Relaxed structures from a DFT study of interstitial O in amorphous InGaZnO4

They can include metastable forms and reference structures, such as a clean host or a free molecule. Learned potentials proposed many of the starting structures, and made any amorphous part.

A periodic cell (Ga24In24O97Zn24, charge -2), relaxed in HSE06:
169
Lattice="12.747 0 0 0 12.747 0 0 0 12.747" pbc="T T T"
O 2.503 4.439 0.01
In 8.6 1.801 0.074
Ga 5.269 6.468 0.102
O 10.589 6.957 0.106
In 6.974 9.956 0.081
O 8.28 12.35 0.181
O 9.774 3.464 0.259
O 6.988 5.537 0.406
Zn 5.034 2.044 0.527
Ga 9.99 11.572 0.495
O 6.077 8.129 0.554
O 9.029 9.672 0.582
In 3.351 11.669 0.623
O 11.321 0.096 0.681
In 0.373 3.309 0.749
O 1.566 0.013 1.036
O 1.017 6.783 1.252
Zn 3.532 8.729 1.295
O 4.016 0.746 1.546
O 0.114 10.365 1.46
O 4.627 5.726 1.677
Zn 7.249 7.029 1.661
Zn 6.743 4.127 1.794
Zn 3.456 4.184 1.852
Ga 10.629 6.961 1.911
Zn 10.177 3.954 2.041
O 8.15 1.649 2.15
O 1.898 2.991 2.148
Zn 12.535 12.232 2.109
O 5.143 3.124 2.229
Ga 2.26 1.192 2.35
O 11.714 2.725 2.259
O 7.039 10.356 2.262
O 3.86 10.48 2.375
O 9.683 11.442 2.444
In 7.801 12.402 2.421
O 8.868 7.287 2.524
O 11.312 5.447 2.603
In 9.088 9.367 2.744
O 11.108 8.517 2.761
O 8.336 4.328 2.957
O 3.432 7.853 3.001
Ga 12.543 9.568 3.057
In 1.581 6.796 3.208
Ga 5.483 10.626 3.228
Zn 5.134 1.533 3.302
O 0.663 0.834 3.41
Ga 4.6 6.424 3.445
O 6.503 6.438 3.417
O 5.958 12.42 3.607
O 2.97 5.184 3.66
O 12.035 11.121 3.917
O 3.257 1.573 4.017
Ga 12.009 2.148 3.975
O 1.167 8.821 4.041
In 8.464 2.462 4.069
Ga 8.08 5.817 4.197
Zn 3.048 9.615 4.168
O 8.409 0.226 4.532
In 10.122 11.717 4.575
O 10.275 3.312 4.721
In 2.371 3.488 4.729
In 11.412 5.247 4.653
O 5.139 9.565 4.655
O 9.05 9.823 4.757
O 6.539 2.036 4.898
O 0.443 6.335 4.9
Zn 0.466 12.333 4.869
O 11.266 0.802 5.034
O 0.275 3.43 4.953
O 9.686 6.392 4.967
O 2.417 11.521 5.02
O 4.578 6.861 5.288
Ga 6.694 0.199 5.389
Ga 3.247 0.369 5.421
O 7.66 4.576 5.64
Ga 5.784 8.197 5.74
O 4.089 3.598 5.956
Zn 5.985 3.588 5.958
O 7.433 7.314 6.016
In 0.562 7.986 6.119
In 9.477 8.203 6.054
O 11.515 8.969 6.122
O 4.894 12.72 6.061
Zn 3.914 5.569 6.514
O 2.25 1.361 6.606
Zn 9.534 3.918 6.575
O 2.232 9.094 6.712
O 10.135 11.75 6.718
O 11.392 4.909 6.809
Zn 1.902 10.936 6.843
O 0.204 12.041 6.773
Ga 0.174 3.827 6.939
O 1.923 4.406 6.908
Zn 11.708 10.581 7.089
O 7.164 12.296 7.126
In 10.865 0.939 7.17
Ga 7.334 5.804 7.194
O 5.524 8.926 7.397
O 12.525 2.136 7.53
O 9.286 2.186 7.511
O 5.669 5.052 7.488
Ga 8.63 11.385 7.727
O 8.417 9.558 7.802
Ga 1.025 0.644 7.949
In 3.194 2.886 7.859
O 10.122 7.26 7.96
O 8.68 4.843 8.13
O 3.371 6.727 8.079
In 5.248 12.453 8.069
O 0.301 7.189 8.201
In 3.66 8.842 8.259
Ga 11.549 5.999 8.398
O 2.199 11.982 8.448
O 4.769 1.7 8.479
O 0.127 4.486 8.87
O 7.028 6.856 8.909
Zn 9.988 9.02 8.892
In 1.782 5.724 9.012
O 11.656 10.025 8.977
O 4.641 10.808 9.144
O 11.955 0.365 9.163
In 6.754 8.953 9.162
O 1.778 1.882 9.266
In 5.056 6.022 9.287
O 9.399 11.776 9.341
In 8.729 2.938 9.398
O 3.425 4.397 9.411
Zn 0.294 8.642 9.604
In 8.942 6.378 9.666
O 2.145 9.409 9.738
In 12.566 2.55 9.856
O 6.673 3.376 9.963
O 4.812 8.111 9.998
Ga 11.28 11.584 10.012
Ga 5.579 1.954 10.121
Ga 2.067 11.249 10.116
O 6.129 0.18 10.153
O 10.677 3.131 10.186
O 10.966 5.985 10.196
O 8.937 8.348 10.401
O 6.924 10.403 10.717
Zn 8.094 12.297 10.69
O 8.575 1.415 10.817
Ga 5.2 11.439 10.816
O 1.469 6.571 10.924
Zn 2.521 1.345 11.01
O 8.653 4.781 10.966
O 0.465 11.446 11.046
Zn 3.306 8.586 11.172
O 3.259 12.236 11.16
Zn 3.65 4.09 11.287
O 5.276 5.337 11.294
O 4.248 2.22 11.435
O 12.336 8.551 11.415
Ga 10.482 4.375 11.544
Ga 6.963 4.359 11.628
O 10.574 10.894 11.594
Zn 12.267 6.548 11.728
O 0.728 1.972 11.78
In 10.279 8.781 11.909
O 12.214 4.618 12.228
Zn 0.147 0.171 12.317
Zn 0.612 9.846 12.464
Ga 2.076 6.221 12.644
O 3.59 7.295 12.582
O 2.608 9.792 12.613
O 5.274 11.174 12.62
O 6.736 2.862 12.74
